Relaxed structures from a DFT study of an ordered monolayer of the carboxylic acid C7H6O2 (R-COOH → RCOO* + ½ H2, R = phenyl) on bare Co(0001)

They can include metastable forms, forms that only their symmetry keeps from distorting, and reference structures, such as a clean host or a free molecule. Many lattices were held, and may come from another functional. Learned potentials proposed many of the starting structures, and made any amorphous part.

A slab (14 C, 32 Co, 10 H and 4 O atoms, net moment 52.4 μB), relaxed in rev-vdW-DF2 with the first 16 atoms held:
60
Lattice="-9.8533 0 0 0 -4.2666 0 0 0 30" pbc="T T F"
Co -7.39 -2.844 1
Co -4.927 -2.844 1
Co -2.463 -2.844 1
Co 0 -2.844 1
Co -8.622 -0.711 1
Co -6.158 -0.711 1
Co -3.695 -0.711 1
Co -1.232 -0.711 1
Co -8.622 -3.555 3.001
Co -6.158 -3.555 3.001
Co -3.695 -3.555 3.001
Co -1.232 -3.555 3.001
Co -7.39 -1.422 3.001
Co -4.927 -1.422 3.001
Co -2.463 -1.422 3.001
Co 0 -1.422 3.001
Co -9.84 -2.845 5.016
Co -7.41 -2.824 5.049
Co -4.915 -2.847 5.019
Co -6.17 -0.714 5.02
Co -3.675 -0.69 5.046
Co -1.245 -0.713 5.016
Co -2.484 -2.825 5.057
Co -8.6 -0.691 5.057
Co -1.241 -3.558 6.911
Co -6.161 -3.548 6.913
Co -9.845 -1.425 6.91
Co -4.925 -1.414 6.912
Co -8.657 -3.553 7.043
Co -3.729 -3.544 7.047
Co -2.428 -1.418 7.046
Co -7.356 -1.413 7.051
O -8.817 -3.813 8.984
O -3.848 -3.308 8.992
O -2.287 -1.671 8.992
O -7.253 -1.181 9.001
C -3.076 -2.482 9.598
C -8.035 -0.357 9.599
C -3.097 -2.467 11.082
C -8.04 -0.342 11.082
H -4.815 -3.767 11.211
H -9.753 -3.301 11.204
H -1.387 -1.16 11.243
H -6.326 -1.643 11.251
C -9.013 -3.87 11.773
C -4.079 -3.19 11.776
C -2.138 -1.732 11.794
C -7.073 -1.063 11.799
C -9.023 -3.863 13.166
C -4.1 -3.174 13.169
C -2.155 -1.732 13.188
C -7.079 -1.041 13.192
H -4.865 -3.745 13.702
H -9.782 -3.283 13.695
H -6.325 -1.609 13.742
H -1.406 -1.155 13.734
C -3.137 -2.45 13.877
C -8.055 -0.312 13.877
H -3.151 -2.445 14.97
H -8.062 -0.301 14.971

A slab (14 C, 32 Co, 10 H and 4 O atoms, net moment 52.4 μB), relaxed in rev-vdW-DF2 with the first 16 atoms held:
60
Lattice="-9.8533 0 0 0 -4.2666 0 0 0 30" pbc="T T F"
Co -7.39 -2.844 1
Co -4.927 -2.844 1
Co -2.463 -2.844 1
Co 0 -2.844 1
Co -8.622 -0.711 1
Co -6.158 -0.711 1
Co -3.695 -0.711 1
Co -1.232 -0.711 1
Co -8.622 -3.555 3.001
Co -6.158 -3.555 3.001
Co -3.695 -3.555 3.001
Co -1.232 -3.555 3.001
Co -7.39 -1.422 3.001
Co -4.927 -1.422 3.001
Co -2.463 -1.422 3.001
Co 0 -1.422 3.001
Co -4.927 -2.861 5.036
Co -0.013 -2.841 5.01
Co -8.607 -0.711 5.013
Co -6.177 -0.693 5.043
Co -3.695 -0.709 5.022
Co -1.242 -0.691 5.043
Co -7.361 -2.829 5.051
Co -2.456 -2.836 5.054
Co -8.623 -3.549 6.902
Co -4.943 -1.45 6.905
Co -0.015 -1.404 6.913
Co -3.683 -3.587 6.994
Co -1.188 -3.515 7.038
Co -7.435 -1.422 7.027
Co -2.49 -1.407 6.983
Co -6.147 -3.558 7.059
O -3.166 -0.493 8.745
O -1.24 -3.621 9.038
O -6.149 -3.353 9.025
O -7.697 -1.705 8.952
C -2.215 -0.019 9.508
C -6.978 -2.556 9.589
H -4.034 -1.56 10.791
C -2.298 -0.284 10.958
C -7.133 -2.622 11.064
H -8.843 -1.303 11.094
H -5.459 -3.95 11.318
H -0.567 -3.343 11.406
C -3.317 -1.1 11.477
C -8.169 -1.917 11.698
C -1.354 -3.974 11.823
C -6.252 -3.401 11.827
C -3.397 -1.32 12.85
C -8.32 -2.004 13.08
C -1.445 -4.193 13.195
C -6.398 -3.47 13.211
H -4.186 -1.963 13.246
H -9.13 -1.455 13.567
C -2.467 -0.73 13.711
H -5.71 -4.086 13.796
C -7.435 -2.775 13.839
H -0.719 -3.723 13.863
H -2.536 -0.902 14.788
H -7.555 -2.836 14.924

A slab (14 C, 32 Co, 10 H and 4 O atoms, net moment 52.6 μB), relaxed in rev-vdW-DF2 with the first 16 atoms held:
60
Lattice="-1.2317 6.3999 0 -6.1583 -2.1333 0 0 0 30" pbc="T T F"
Co -6.158 -0.711 1
Co -3.695 -0.711 1
Co -4.927 1.422 1
Co -2.463 1.422 1
Co -6.158 3.556 1
Co -3.695 3.555 1
Co -1.232 3.555 1
Co -2.463 5.689 1
Co -4.927 -1.422 3.001
Co -6.158 0.711 3.001
Co -3.695 0.711 3.001
Co -1.232 0.711 3.001
Co -4.927 2.844 3.001
Co -2.463 2.844 3.001
Co -3.695 4.978 3.001
Co -1.232 4.978 3.001
Co -6.168 -0.714 5.025
Co -3.696 -0.688 5.021
Co -3.707 3.554 5.02
Co -1.231 3.576 5.018
Co -2.437 5.704 5.049
Co -4.899 1.438 5.051
Co -2.46 1.397 5.061
Co -6.154 3.536 5.056
Co -4.933 -1.42 6.915
Co -6.155 0.719 6.913
Co -2.471 2.845 6.909
Co -3.688 4.987 6.91
Co -4.91 2.885 7.045
Co -1.244 4.943 7.046
Co -3.71 0.688 7.053
Co -1.213 0.742 7.055
O -3.575 0.527 9.001
O -1.355 0.957 9.002
O -5.075 3.187 8.986
O -1.093 4.705 8.991
C -2.466 0.744 9.608
C -6.163 2.881 9.595
C -2.471 0.753 11.093
C -6.167 2.889 11.079
H -4.578 0.322 11.23
H -0.364 1.184 11.243
H -1.833 3.881 11.22
H -4.343 4.03 11.223
C -3.662 0.512 11.794
C -1.285 1.005 11.801
C -5.141 3.537 11.783
C -1.041 4.381 11.781
C -3.666 0.524 13.186
C -1.296 1.015 13.193
C -5.157 3.554 13.176
C -1.037 4.381 13.174
H -4.597 0.346 13.727
H -0.37 1.202 13.74
H -1.834 3.867 13.716
H -4.365 4.075 13.719
C -2.484 0.777 13.889
C -6.18 2.906 13.873
H -2.489 0.786 14.982
H -6.186 2.913 14.967

A slab (32 Co atoms, net moment 52.8 μB), relaxed in rev-vdW-DF2 with the first 16 atoms held:
32
Lattice="-1.2317 6.3999 0 -6.1583 -2.1333 0 0 0 30" pbc="T T F"
Co -6.158 -0.711 1
Co -3.695 -0.711 1
Co -4.927 1.422 1
Co -2.463 1.422 1
Co -6.158 3.556 1
Co -3.695 3.556 1
Co -1.232 3.556 1
Co -2.463 5.689 1
Co -4.927 -1.422 3.001
Co -6.158 0.711 3.001
Co -3.695 0.711 3.001
Co -1.232 0.711 3.001
Co -4.927 2.844 3.001
Co -2.463 2.844 3.001
Co -3.695 4.978 3.001
Co -1.232 4.978 3.001
Co -6.156 -0.711 5.045
Co -3.693 -0.71 5.045
Co -4.924 1.423 5.045
Co -2.461 1.422 5.046
Co -6.155 3.556 5.046
Co -3.693 3.556 5.046
Co -1.229 3.556 5.046
Co -2.461 5.69 5.045
Co -4.926 -1.421 6.984
Co -6.156 0.711 6.982
Co -3.694 0.712 6.983
Co -1.23 0.711 6.983
Co -4.925 2.845 6.983
Co -2.463 2.845 6.984
Co -3.694 4.978 6.983
Co -1.231 4.978 6.984

A slab (32 Co atoms, net moment 52.6 μB), relaxed in rev-vdW-DF2 with the first 16 atoms held:
32
Lattice="-9.8533 0 0 0 -4.2666 0 0 0 30" pbc="T T F"
Co -7.39 -2.844 1
Co -4.927 -2.844 1
Co -2.463 -2.844 1
Co 0 -2.844 1
Co -8.622 -0.711 1
Co -6.158 -0.711 1
Co -3.695 -0.711 1
Co -1.232 -0.711 1
Co -8.622 -3.555 3.001
Co -6.158 -3.555 3.001
Co -3.695 -3.555 3.001
Co -1.232 -3.555 3.001
Co -7.39 -1.422 3.001
Co -4.927 -1.422 3.001
Co -2.463 -1.422 3.001
Co 0 -1.422 3.001
Co -7.389 -2.831 5.044
Co -4.926 -2.831 5.044
Co -2.463 -2.831 5.043
Co 0.001 -2.831 5.044
Co -8.621 -0.697 5.044
Co -6.158 -0.697 5.044
Co -3.695 -0.697 5.043
Co -1.232 -0.697 5.044
Co -8.621 -3.544 6.983
Co -6.157 -3.544 6.982
Co -3.695 -3.545 6.982
Co -1.231 -3.545 6.982
Co -7.389 -1.411 6.982
Co -4.927 -1.411 6.982
Co -2.463 -1.411 6.982
Co 0.001 -1.411 6.982

A slab (14 C, 40 Co, 10 H and 4 O atoms, net moment 65.6 μB), relaxed in rev-vdW-DF2 with the first 20 atoms held:
68
Lattice="-7.39 -4.2666 0 1.2317 -6.3999 0 0 0 30" pbc="T T F"
Co -6.158 -9.244 1
Co -4.927 -7.111 1
Co -2.463 -7.111 1
Co -6.158 -4.978 1
Co -3.695 -4.978 1
Co -1.232 -4.978 1
Co -4.927 -2.844 1
Co -2.463 -2.844 1
Co 0 -2.844 1
Co -1.232 -0.711 1
Co -6.158 -7.822 3.001
Co -3.695 -7.822 3.001
Co -4.927 -5.689 3.001
Co -2.463 -5.689 3.001
Co 0 -5.689 3.001
Co -6.158 -3.555 3.001
Co -3.695 -3.555 3.001
Co -1.232 -3.555 3.001
Co -2.463 -1.422 3.001
Co 0 -1.422 3.001
Co -4.947 -7.111 5.027
Co -6.16 -4.955 5.029
Co -3.681 -4.986 5.031
Co -1.253 -4.979 5.028
Co -4.942 -2.855 5.027
Co 0.014 -2.851 5.03
Co -2.466 -2.82 5.029
Co -1.247 -0.722 5.027
Co -6.144 -9.232 5.065
Co -2.45 -7.098 5.063
Co -3.702 -7.822 6.911
Co -4.928 -5.693 6.929
Co -0.006 -5.689 6.91
Co -3.701 -3.551 6.929
Co -1.235 -3.559 6.928
Co -0.007 -1.419 6.928
Co -6.172 -7.805 7.066
Co -2.477 -5.672 7.065
Co -6.152 -3.573 7.063
Co -2.455 -1.441 7.062
O -5.041 -9.909 9.013
O -6.162 -7.942 9.017
O -1.338 -7.776 9.013
O -2.459 -5.81 9.016
C -5.637 -8.947 9.619
C -1.933 -6.814 9.619
C -5.744 -9.011 11.096
C -2.04 -6.877 11.096
H -3.137 -5.026 11.233
H -5.906 -4.48 11.233
H 0.546 -2.895 11.237
H -2.206 -2.347 11.236
C -5.193 -10.098 11.794
C -6.418 -7.998 11.796
C -1.49 -7.964 11.795
C -2.712 -5.862 11.794
C -5.318 -10.168 13.179
C -6.54 -8.075 13.181
C -1.616 -8.031 13.181
C -2.834 -5.936 13.179
H -3.363 -5.147 13.72
H -6.123 -4.616 13.72
H 0.32 -3.021 13.723
H -2.423 -2.48 13.723
C -5.992 -9.159 13.875
C -2.289 -7.02 13.874
H -6.093 -9.218 14.961
H -2.39 -7.078 14.961

A slab (40 Co atoms, net moment 66 μB), relaxed in rev-vdW-DF2 with the first 20 atoms held:
40
Lattice="-7.39 -4.2666 0 1.2317 -6.3999 0 0 0 30" pbc="T T F"
Co -6.158 -9.244 1
Co -4.927 -7.111 1
Co -2.463 -7.111 1
Co -6.158 -4.978 1
Co -3.695 -4.978 1
Co -1.232 -4.978 1
Co -4.927 -2.844 1
Co -2.463 -2.844 1
Co 0 -2.844 1
Co -1.232 -0.711 1
Co -6.158 -7.822 3.001
Co -3.695 -7.822 3.001
Co -4.927 -5.689 3.001
Co -2.463 -5.689 3.001
Co 0 -5.689 3.001
Co -6.158 -3.556 3.001
Co -3.695 -3.556 3.001
Co -1.232 -3.556 3.001
Co -2.463 -1.422 3.001
Co 0 -1.422 3.001
Co -6.16 -9.236 5.045
Co -3.697 -9.236 5.046
Co -4.929 -7.102 5.045
Co -2.465 -7.102 5.044
Co -0.002 -7.103 5.044
Co -6.16 -4.97 5.045
Co -3.697 -4.97 5.045
Co -1.234 -4.969 5.045
Co -2.466 -2.836 5.045
Co -0.002 -2.836 5.046
Co -4.928 -9.947 6.984
Co -6.159 -7.814 6.984
Co -3.695 -7.813 6.984
Co -1.231 -7.814 6.984
Co -4.928 -5.681 6.984
Co -2.465 -5.68 6.984
Co -0.002 -5.681 6.983
Co -3.697 -3.547 6.984
Co -1.233 -3.547 6.984
Co -0.001 -1.413 6.984

A slab (14 C, 40 Co, 10 H and 4 O atoms, net moment 65.2 μB), relaxed in rev-vdW-DF2 with the first 20 atoms held:
68
Lattice="-12.3166 0 0 0 -4.2666 0 0 0 30" pbc="T T F"
Co -9.853 -2.844 1
Co -7.39 -2.844 1
Co -4.927 -2.844 1
Co -2.463 -2.844 1
Co 0 -2.844 1
Co -11.085 -0.711 1
Co -8.622 -0.711 1
Co -6.158 -0.711 1
Co -3.695 -0.711 1
Co -1.232 -0.711 1
Co -11.085 -3.555 3.001
Co -8.622 -3.555 3.001
Co -6.158 -3.555 3.001
Co -3.695 -3.555 3.001
Co -1.232 -3.555 3.001
Co -9.853 -1.422 3.001
Co -7.39 -1.422 3.001
Co -4.927 -1.422 3.001
Co -2.463 -1.422 3.001
Co 0 -1.422 3.001
Co -7.372 -2.869 5.033
Co -2.48 -2.868 5.032
Co -9.848 -2.841 5.029
Co -0.003 -2.841 5.028
Co -8.639 -0.734 5.032
Co -6.163 -0.709 5.029
Co -3.69 -0.707 5.029
Co -1.215 -0.733 5.031
Co -4.926 -2.874 5.066
Co -11.084 -0.742 5.066
Co -11.083 -3.554 6.914
Co -8.625 -3.559 6.932
Co -1.227 -3.557 6.931
Co -7.384 -1.427 6.933
Co -4.927 -1.419 6.914
Co -2.467 -1.423 6.931
Co -6.178 -3.561 7.072
Co -3.671 -3.557 7.068
Co -9.834 -1.428 7.07
Co -0.02 -1.424 7.068
O -6.05 -3.45 9.026
O -3.786 -3.447 9.022
O -12.219 -1.304 9.02
O -9.956 -1.336 9.025
C -4.917 -3.355 9.622
C -11.087 -1.224 9.621
C -4.915 -3.078 11.08
C -11.087 -0.943 11.077
H -7.066 -3.117 11.232
H -2.764 -2.957 11.198
H -8.936 -1.012 11.233
H -0.919 -0.792 11.191
C -12.299 -0.721 11.75
C -6.13 -2.965 11.775
C -3.7 -2.875 11.755
C -9.871 -0.845 11.774
C -6.127 -2.649 13.132
C -3.706 -2.557 13.112
C -9.873 -0.526 13.13
C -12.292 -0.399 13.105
H -2.76 -2.389 13.633
H -0.92 -0.216 13.624
H -7.075 -2.556 13.669
H -8.925 -0.444 13.668
C -4.917 -2.443 13.801
C -11.081 -0.3 13.797
H -4.918 -2.185 14.863
H -11.078 -0.039 14.858

A slab (40 Co atoms, net moment 65.4 μB), relaxed in rev-vdW-DF2 with the first 20 atoms held:
40
Lattice="-12.3166 0 0 0 -4.2666 0 0 0 30" pbc="T T F"
Co -9.853 -2.844 1
Co -7.39 -2.844 1
Co -4.927 -2.844 1
Co -2.463 -2.844 1
Co 0 -2.844 1
Co -11.085 -0.711 1
Co -8.622 -0.711 1
Co -6.158 -0.711 1
Co -3.695 -0.711 1
Co -1.232 -0.711 1
Co -11.085 -3.556 3.001
Co -8.622 -3.556 3.001
Co -6.158 -3.556 3.001
Co -3.695 -3.556 3.001
Co -1.232 -3.556 3.001
Co -9.853 -1.422 3.001
Co -7.39 -1.422 3.001
Co -4.927 -1.422 3.001
Co -2.463 -1.422 3.001
Co 0 -1.422 3.001
Co -9.853 -2.855 5.044
Co -7.39 -2.855 5.044
Co -4.926 -2.855 5.043
Co -2.463 -2.856 5.043
Co 0.001 -2.856 5.044
Co -11.084 -0.723 5.044
Co -8.621 -0.722 5.043
Co -6.158 -0.723 5.044
Co -3.695 -0.723 5.044
Co -1.231 -0.722 5.044
Co -11.085 -3.565 6.983
Co -8.622 -3.565 6.982
Co -6.159 -3.565 6.983
Co -3.694 -3.565 6.982
Co -1.232 -3.565 6.982
Co -9.852 -1.432 6.982
Co -7.39 -1.431 6.982
Co -4.926 -1.432 6.982
Co -2.462 -1.431 6.982
Co 0.001 -1.432 6.983

A slab (14 C, 40 Co, 10 H and 4 O atoms, net moment 66.5 μB), relaxed in rev-vdW-DF2 with the first 20 atoms held:
68
Lattice="1.2316 10.6666 0 -4.9267 0 0 0 0 30" pbc="T T F"
Co -2.463 1.422 1
Co 0 1.422 1
Co -3.695 3.555 1
Co -1.232 3.555 1
Co -2.463 5.689 1
Co 0 5.689 1
Co -3.695 7.822 1
Co -1.232 7.822 1
Co -2.463 9.955 1
Co 0 9.955 1
Co -3.695 0.711 3.001
Co -1.232 0.711 3.001
Co -2.463 2.844 3.001
Co 0 2.844 3.001
Co -3.695 4.978 3.001
Co -1.232 4.978 3.001
Co -2.463 7.111 3.001
Co 0 7.111 3.001
Co -3.695 9.244 3.001
Co -1.232 9.244 3.001
Co -2.442 1.422 5.031
Co -3.696 3.552 5.026
Co -0.007 5.684 5.034
Co -3.684 7.819 5.028
Co -1.242 7.822 5.032
Co -2.465 9.96 5.013
Co -0.001 9.972 5.033
Co -0.019 1.439 5.06
Co -1.208 3.576 5.062
Co -2.441 5.702 5.064
Co -3.681 0.686 6.918
Co -2.444 2.844 6.93
Co -3.697 4.983 6.921
Co 0 7.13 6.926
Co -1.237 9.238 6.94
Co -3.699 9.253 6.936
Co 0.046 2.83 7.046
Co -1.243 0.692 7.07
Co -1.228 4.984 7.073
Co -2.486 7.139 7.065
O -1.101 0.758 9.027
O -4.596 2.509 8.967
O -1.318 5.113 9.025
O -2.479 7.054 9.021
C -0.276 1.562 9.589
C -1.869 6.103 9.627
C 0.026 1.367 11.028
H -3.391 2.912 11.072
C -1.774 6.16 11.107
H -0.619 4.345 11.229
H -2.898 7.999 11.267
H -0.173 10.433 11.256
C -3.924 2.158 11.657
C -0.65 0.377 11.759
C -1.073 5.159 11.798
C -2.355 7.225 11.815
C -3.64 1.968 13.007
C -0.362 0.193 13.11
C -0.95 5.224 13.184
C -2.229 7.284 13.202
H -2.874 2.581 13.489
C -4.323 0.989 13.736
H -0.392 4.448 13.713
H 0.331 10.096 13.677
H -2.68 8.114 13.75
C -1.526 6.287 13.887
H -4.099 0.843 14.796
H -1.423 6.342 14.974

A slab (40 Co atoms, net moment 66.7 μB), relaxed in rev-vdW-DF2 with the first 20 atoms held:
40
Lattice="1.2316 10.6666 0 -4.9267 0 0 0 0 30" pbc="T T F"
Co -2.463 1.422 1
Co 0 1.422 1
Co -3.695 3.555 1
Co -1.232 3.555 1
Co -2.463 5.689 1
Co 0 5.689 1
Co -3.695 7.822 1
Co -1.232 7.822 1
Co -2.463 9.955 1
Co 0 9.955 1
Co -3.695 0.711 3.001
Co -1.232 0.711 3.001
Co -2.463 2.844 3.001
Co 0 2.844 3.001
Co -3.695 4.978 3.001
Co -1.232 4.978 3.001
Co -2.463 7.111 3.001
Co 0 7.111 3.001
Co -3.695 9.244 3.001
Co -1.232 9.244 3.001
Co -2.464 1.422 5.047
Co -0.001 1.422 5.046
Co -3.696 3.556 5.046
Co -1.232 3.556 5.047
Co -2.464 5.69 5.046
Co -0.001 5.69 5.046
Co -3.696 7.822 5.047
Co -1.233 7.822 5.047
Co -2.464 9.955 5.047
Co -0.001 9.955 5.047
Co -3.697 0.709 6.987
Co -1.234 0.71 6.987
Co -2.465 2.843 6.987
Co -0.001 2.844 6.987
Co -3.697 4.978 6.986
Co -1.233 4.977 6.987
Co -2.465 7.111 6.987
Co -0.002 7.11 6.987
Co -3.697 9.243 6.987
Co -1.234 9.243 6.987

A slab (7 C, 24 Co, 5 H and 2 O atoms, net moment 39.8 μB), relaxed in rev-vdW-DF2 with the first 12 atoms held:
38
Lattice="-1.2317 6.3999 0 -4.9267 0 0 0 0 30" pbc="T T F"
Co -4.927 1.422 1
Co -2.463 1.422 1
Co -3.695 3.555 1
Co -1.232 3.555 1
Co -4.927 5.689 1
Co -2.463 5.689 1
Co -3.695 0.711 3.001
Co -1.232 0.711 3.001
Co -4.927 2.844 3.001
Co -2.463 2.844 3.001
Co -3.695 4.978 3.001
Co -1.232 4.978 3.001
Co -4.925 1.445 5.038
Co -2.459 1.42 5.016
Co -3.706 3.547 5.037
Co -4.939 5.685 5.039
Co -2.445 5.682 5.037
Co -1.211 3.569 5.076
Co -3.685 0.705 6.942
Co -1.245 0.717 6.942
Co -2.472 2.832 6.933
Co -3.692 4.986 6.937
Co -4.917 2.829 7.08
Co -1.244 4.999 7.076
O -5.026 2.902 9.034
O -1.282 4.832 9.025
C -0.74 3.839 9.632
C -0.893 3.755 11.105
H -2.117 5.527 11.217
H -4.634 1.959 11.274
C -5.227 2.699 11.816
C -1.658 4.716 11.785
C -5.404 2.607 13.196
C -1.837 4.612 13.163
H -4.94 1.787 13.748
H -2.45 5.351 13.687
C -1.249 3.559 13.869
H -1.396 3.478 14.949

A slab (7 C, 24 Co, 5 H and 2 O atoms, net moment 39.3 μB), relaxed in rev-vdW-DF2 with the first 12 atoms held:
38
Lattice="-7.39 0 0 0 -4.2666 0 0 0 30" pbc="T T F"
Co -4.927 -2.844 1
Co -2.463 -2.844 1
Co 0 -2.844 1
Co -6.158 -0.711 1
Co -3.695 -0.711 1
Co -1.232 -0.711 1
Co -6.158 -3.555 3.001
Co -3.695 -3.555 3.001
Co -1.232 -3.555 3.001
Co -4.927 -1.422 3.001
Co -2.463 -1.422 3.001
Co 0 -1.422 3.001
Co -7.372 -2.857 5.036
Co -2.477 -2.855 5.032
Co -6.159 -0.698 5.039
Co -3.692 -0.699 5.038
Co -1.231 -0.722 5.022
Co -4.925 -2.867 5.066
Co -1.227 -3.56 6.942
Co -4.925 -1.423 6.919
Co -2.447 -1.429 6.944
Co -0.016 -1.422 6.945
Co -6.175 -3.552 7.076
Co -3.666 -3.559 7.064
O -6.024 -3.47 9.027
O -3.763 -3.526 9.014
C -4.889 -3.466 9.626
C -4.874 -3.373 11.105
H -2.726 -3.481 11.226
H -7.02 -3.24 11.261
C -3.653 -3.389 11.795
C -6.079 -3.253 11.815
C -3.639 -3.285 13.184
C -6.057 -3.147 13.204
H -2.688 -3.297 13.721
H -6.994 -3.049 13.757
C -4.839 -3.162 13.89
H -4.825 -3.076 14.978

A slab (24 Co atoms, net moment 38.9 μB), relaxed in rev-vdW-DF2 with the first 12 atoms held:
24
Lattice="-7.39 0 0 0 -4.2666 0 0 0 30" pbc="T T F"
Co -4.927 -2.844 1
Co -2.463 -2.844 1
Co 0 -2.844 1
Co -6.158 -0.711 1
Co -3.695 -0.711 1
Co -1.232 -0.711 1
Co -6.158 -3.556 3.001
Co -3.695 -3.556 3.001
Co -1.232 -3.556 3.001
Co -4.927 -1.422 3.001
Co -2.463 -1.422 3.001
Co 0 -1.422 3.001
Co -7.389 -2.845 5.041
Co -4.927 -2.845 5.041
Co -2.463 -2.845 5.042
Co -6.158 -0.711 5.042
Co -3.695 -0.711 5.041
Co -1.231 -0.712 5.042
Co -6.157 -3.556 6.979
Co -3.695 -3.556 6.979
Co -1.232 -3.556 6.978
Co -4.926 -1.422 6.979
Co -2.464 -1.423 6.978
Co 0 -1.423 6.978

A slab (7 C, 24 Co, 5 H and 2 O atoms, net moment 39.4 μB), relaxed in rev-vdW-DF2 with the first 12 atoms held:
38
Lattice="-7.39 0 0 0 -4.2666 0 0 0 30" pbc="T T F"
Co -4.927 -2.844 1
Co -2.463 -2.844 1
Co 0 -2.844 1
Co -6.158 -0.711 1
Co -3.695 -0.711 1
Co -1.232 -0.711 1
Co -6.158 -3.555 3.001
Co -3.695 -3.555 3.001
Co -1.232 -3.555 3.001
Co -4.927 -1.422 3.001
Co -2.463 -1.422 3.001
Co 0 -1.422 3.001
Co -4.919 -2.851 5.03
Co -0.016 -2.859 5.029
Co -6.163 -0.718 5.018
Co -1.246 -0.707 5.049
Co -2.45 -2.851 5.076
Co -3.687 -0.707 5.052
Co -6.154 -3.558 6.942
Co -7.377 -1.445 6.937
Co -4.97 -1.396 6.946
Co -3.727 -3.531 7.013
Co -2.483 -1.436 7.007
Co -1.188 -3.598 7.056
O -3.209 -2.378 8.74
O -1.314 -3.562 9.05
C -2.326 -2.956 9.515
H -4.397 -1.788 10.789
C -2.549 -2.89 10.971
H -0.746 -3.982 11.427
C -3.687 -2.244 11.483
C -1.62 -3.478 11.845
C -3.889 -2.188 12.859
C -1.83 -3.418 13.22
H -4.767 -1.674 13.258
C -2.963 -2.773 13.728
H -1.114 -3.884 13.9
H -3.124 -2.725 14.807

A slab (24 Co atoms, net moment 39.7 μB), relaxed in rev-vdW-DF2 with the first 12 atoms held:
24
Lattice="-1.2317 6.3999 0 -4.9267 0 0 0 0 30" pbc="T T F"
Co -4.927 1.422 1
Co -2.463 1.422 1
Co -3.695 3.555 1
Co -1.232 3.555 1
Co -4.927 5.689 1
Co -2.463 5.689 1
Co -3.695 0.711 3.001
Co -1.232 0.711 3.001
Co -4.927 2.844 3.001
Co -2.463 2.844 3.001
Co -3.695 4.978 3.001
Co -1.232 4.978 3.001
Co -4.923 1.42 5.044
Co -2.459 1.42 5.044
Co -3.691 3.554 5.044
Co -1.227 3.553 5.044
Co -4.923 5.687 5.044
Co -2.459 5.686 5.044
Co -3.692 0.709 6.982
Co -1.228 0.71 6.982
Co -4.923 2.842 6.982
Co -2.46 2.843 6.982
Co -3.691 4.976 6.982
Co -1.229 4.976 6.982
